Relaxed crystal structures

Ta2SeS3 (P-3m1), relaxed in r2SCAN:
{"group": "P-3m1", "cell": {"a": 6.817, "c": 6.328}, "sites": [["Se", "2d", "1/3", "2/3", 0.2678], ["Ta", "1a", 0, 0, 0], ["Ta", "3e", 0.5, 0, 0], ["S", "6i", 0.1667, 0.8333, 0.7639]]}

Ba3SrAs2 (P-3m1), relaxed in r2SCAN:
{"group": "P-3m1", "cell": {"a": 9.403, "c": 8.121}, "sites": [["Sr", "2d", "1/3", "2/3", 0.1875], ["As", "1a", 0, 0, 0], ["As", "3e", 0.5, 0, 0], ["Ba", "6i", 0.1663, 0.8337, 0.7828]]}

Ba3SrPt2 (P-3m1), relaxed in r2SCAN:
{"group": "P-3m1", "cell": {"a": 9.065, "c": 7.486}, "sites": [["Sr", "2d", "1/3", "2/3", 0.2126], ["Pt", "1a", 0, 0, 0], ["Pt", "3e", 0.5, 0, 0], ["Ba", "6i", 0.1677, 0.8323, 0.7752]]}

Ba3SrIr2 (P-3m1), relaxed in r2SCAN:
{"group": "P-3m1", "cell": {"a": 8.985, "c": 7.423}, "sites": [["Sr", "2d", "1/3", "2/3", 0.201], ["Ir", "1a", 0, 0, 0], ["Ir", "3e", 0.5, 0, 0], ["Ba", "6i", 0.168, 0.832, 0.7886]]}

Ra3BaAs2 (P-3m1), relaxed in r2SCAN:
{"group": "P-3m1", "cell": {"a": 9.718, "c": 8.453}, "sites": [["Ba", "2d", "1/3", "2/3", 0.1963], ["As", "1a", 0, 0, 0], ["As", "3e", 0.5, 0, 0], ["Ra", "6i", 0.1661, 0.8339, 0.7842]]}

Ra3BaPt2 (P-3m1), relaxed in r2SCAN:
{"group": "P-3m1", "cell": {"a": 9.332, "c": 7.736}, "sites": [["Ba", "2d", "1/3", "2/3", 0.207], ["Pt", "1a", 0, 0, 0], ["Pt", "3e", 0.5, 0, 0], ["Ra", "6i", 0.1663, 0.8337, 0.7739]]}

Nb2SeS3 (P-3m1), relaxed in PBEsol:
{"group": "P-3m1", "cell": {"a": 6.675, "c": 5.978}, "sites": [["Se", "2d", "1/3", "2/3", 0.289], ["Nb", "1a", 0, 0, 0], ["Nb", "3e", 0.5, 0, 0], ["S", "6i", 0.1666, 0.8334, 0.7433]]}

Ba3SrPd2 (P-3m1), relaxed in PBEsol:
{"group": "P-3m1", "cell": {"a": 8.932, "c": 7.262}, "sites": [["Sr", "2d", "1/3", "2/3", 0.2223], ["Pd", "1a", 0, 0, 0], ["Pd", "3e", 0.5, 0, 0], ["Ba", "6i", 0.1677, 0.8323, 0.7671]]}

Nb2SeS3 (P-3m1), relaxed in r2SCAN:
{"group": "P-3m1", "cell": {"a": 6.831, "c": 6.277}, "sites": [["Se", "2d", "1/3", "2/3", 0.2717], ["Nb", "1a", 0, 0, 0], ["Nb", "3e", 0.5, 0, 0], ["S", "6i", 0.1666, 0.8334, 0.7604]]}
